Relaxed structures from a DFT study of CH3N(CH2)CH3 adsorbed on Ir(111)

They can include metastable forms and reference structures, such as a clean host or a free molecule. Learned potentials proposed many of the starting structures, and made any amorphous part.

A slab (C3H8Ir96N), relaxed in rev-vdW-DF2 with the first 64 atoms held:
108
Lattice="10.9144 0 0 -5.4572 9.4522 0 0 0 27.5" pbc="T T F"
Ir 1.364 0.788 6
Ir 4.093 0.788 6
Ir 6.822 0.788 6
Ir 9.55 0.788 6
Ir 0 3.151 6
Ir 2.729 3.151 6
Ir 5.457 3.151 6
Ir 8.186 3.151 6
Ir -1.364 5.514 6
Ir 1.364 5.514 6
Ir 4.093 5.514 6
Ir 6.822 5.514 6
Ir -2.729 7.877 6
Ir 0 7.877 6
Ir 2.729 7.877 6
Ir 5.457 7.877 6
Ir 0 0 8.228
Ir 2.729 0 8.228
Ir 5.457 0 8.228
Ir 8.186 0 8.228
Ir -1.364 2.363 8.228
Ir 1.364 2.363 8.228
Ir 4.093 2.363 8.228
Ir 6.822 2.363 8.228
Ir -2.729 4.726 8.228
Ir 0 4.726 8.228
Ir 2.729 4.726 8.228
Ir 5.457 4.726 8.228
Ir -4.093 7.089 8.228
Ir -1.364 7.089 8.228
Ir 1.364 7.089 8.228
Ir 4.093 7.089 8.228
Ir 0 1.575 10.456
Ir 2.729 1.575 10.456
Ir 5.457 1.575 10.456
Ir 8.186 1.575 10.456
Ir -1.364 3.938 10.456
Ir 1.364 3.938 10.456
Ir 4.093 3.938 10.456
Ir 6.822 3.938 10.456
Ir -2.729 6.301 10.456
Ir 0 6.301 10.456
Ir 2.729 6.301 10.456
Ir 5.457 6.301 10.456
Ir -4.093 8.665 10.456
Ir -1.364 8.665 10.456
Ir 1.364 8.665 10.456
Ir 4.093 8.665 10.456
Ir 1.364 0.788 12.684
Ir 4.093 0.788 12.684
Ir 6.822 0.788 12.684
Ir 9.55 0.788 12.684
Ir 0 3.151 12.684
Ir 2.729 3.151 12.684
Ir 5.457 3.151 12.684
Ir 8.186 3.151 12.684
Ir -1.364 5.514 12.684
Ir 1.364 5.514 12.684
Ir 4.093 5.514 12.684
Ir 6.822 5.514 12.684
Ir -2.729 7.877 12.684
Ir 0 7.877 12.684
Ir 2.729 7.877 12.684
Ir 5.457 7.877 12.684
Ir 0.012 0.001 14.898
Ir -1.353 2.365 14.895
Ir 1.372 2.361 14.908
Ir 4.098 2.353 14.901
Ir 6.825 2.354 14.9
Ir -2.718 4.725 14.896
Ir 2.729 4.724 14.898
Ir 5.461 4.72 14.897
Ir 0.007 4.752 14.941
Ir -4.087 7.09 14.893
Ir -1.36 7.092 14.914
Ir 1.353 7.082 14.914
Ir 4.095 7.087 14.897
Ir -2.714 9.442 14.916
Ir -0.009 9.435 14.914
Ir 2.73 9.446 14.893
Ir 0.013 1.567 17.082
Ir 2.746 1.57 17.085
Ir 5.472 1.577 17.08
Ir 8.205 1.57 17.082
Ir -1.357 3.915 17.073
Ir 1.389 3.919 17.088
Ir 4.106 3.929 17.084
Ir 6.832 3.921 17.082
Ir -2.763 6.277 17.059
Ir 2.762 6.288 17.073
Ir 5.464 6.292 17.078
Ir -4.088 8.654 17.078
Ir 1.416 8.681 17.056
Ir 4.114 8.658 17.078
Ir 0.006 6.295 17.202
Ir -1.339 8.643 17.211
C -1.039 8.11 19.221
N -0.275 6.811 19.316
H -2.043 5.665 19.581
H 1.582 7.813 19.556
H -2.018 7.985 19.703
H -0.468 8.901 19.726
H -0.526 4.827 20.018
H 1.594 6.082 20.003
C 1.008 7.01 20.04
C -1.058 5.787 20.055
H -1.185 6.114 21.101
H 0.792 7.285 21.087

A slab (C3H8Ir96N), relaxed in rev-vdW-DF2 with the first 64 atoms held:
108
Lattice="10.9144 0 0 -5.4572 9.4522 0 0 0 27.5" pbc="T T F"
Ir 1.364 0.788 6
Ir 4.093 0.788 6
Ir 6.822 0.788 6
Ir 9.55 0.788 6
Ir 0 3.151 6
Ir 2.729 3.151 6
Ir 5.457 3.151 6
Ir 8.186 3.151 6
Ir -1.364 5.514 6
Ir 1.364 5.514 6
Ir 4.093 5.514 6
Ir 6.822 5.514 6
Ir -2.729 7.877 6
Ir 0 7.877 6
Ir 2.729 7.877 6
Ir 5.457 7.877 6
Ir 0 0 8.228
Ir 2.729 0 8.228
Ir 5.457 0 8.228
Ir 8.186 0 8.228
Ir -1.364 2.363 8.228
Ir 1.364 2.363 8.228
Ir 4.093 2.363 8.228
Ir 6.822 2.363 8.228
Ir -2.729 4.726 8.228
Ir 0 4.726 8.228
Ir 2.729 4.726 8.228
Ir 5.457 4.726 8.228
Ir -4.093 7.089 8.228
Ir -1.364 7.089 8.228
Ir 1.364 7.089 8.228
Ir 4.093 7.089 8.228
Ir 0 1.575 10.456
Ir 2.729 1.575 10.456
Ir 5.457 1.575 10.456
Ir 8.186 1.575 10.456
Ir -1.364 3.938 10.456
Ir 1.364 3.938 10.456
Ir 4.093 3.938 10.456
Ir 6.822 3.938 10.456
Ir -2.729 6.301 10.456
Ir 0 6.301 10.456
Ir 2.729 6.301 10.456
Ir 5.457 6.301 10.456
Ir -4.093 8.665 10.456
Ir -1.364 8.665 10.456
Ir 1.364 8.665 10.456
Ir 4.093 8.665 10.456
Ir 1.364 0.788 12.684
Ir 4.093 0.788 12.684
Ir 6.822 0.788 12.684
Ir 9.55 0.788 12.684
Ir 0 3.151 12.684
Ir 2.729 3.151 12.684
Ir 5.457 3.151 12.684
Ir 8.186 3.151 12.684
Ir -1.364 5.514 12.684
Ir 1.364 5.514 12.684
Ir 4.093 5.514 12.684
Ir 6.822 5.514 12.684
Ir -2.729 7.877 12.684
Ir 0 7.877 12.684
Ir 2.729 7.877 12.684
Ir 5.457 7.877 12.684
Ir 2.742 0.001 14.893
Ir 5.465 0.021 14.94
Ir 8.182 0.001 14.895
Ir 6.807 2.349 14.925
Ir 1.371 2.361 14.901
Ir 4.116 2.352 14.935
Ir 9.55 2.361 14.894
Ir 0.002 4.724 14.895
Ir 2.731 4.722 14.897
Ir 5.461 4.715 14.895
Ir 8.188 4.718 14.893
Ir -4.09 7.087 14.898
Ir -1.358 7.091 14.899
Ir 1.366 7.088 14.898
Ir 4.096 7.087 14.897
Ir -5.454 9.448 14.897
Ir 0.007 1.566 17.081
Ir 2.693 1.575 17.066
Ir 8.223 1.563 17.067
Ir -1.352 3.931 17.079
Ir 1.367 3.936 17.083
Ir 4.094 3.963 17.077
Ir 6.837 3.953 17.064
Ir -2.719 6.29 17.085
Ir 0.011 6.288 17.082
Ir 2.742 6.294 17.084
Ir 5.469 6.298 17.081
Ir -1.371 8.618 17.064
Ir 1.399 8.631 17.077
Ir -4.088 8.653 17.082
Ir 4.107 8.656 17.084
Ir 5.47 1.569 17.415
C 4.588 1.117 19.292
N 5.835 1.747 19.547
H 4.544 0.061 19.579
H 3.711 1.699 19.589
H 4.953 3.66 19.733
H 1.411 9.361 19.712
H 7.875 1.368 19.929
H 6.73 3.622 19.915
C 6.897 0.916 20.148
C 5.794 3.094 20.152
H 6.734 0.871 21.239
H 5.684 2.987 21.244
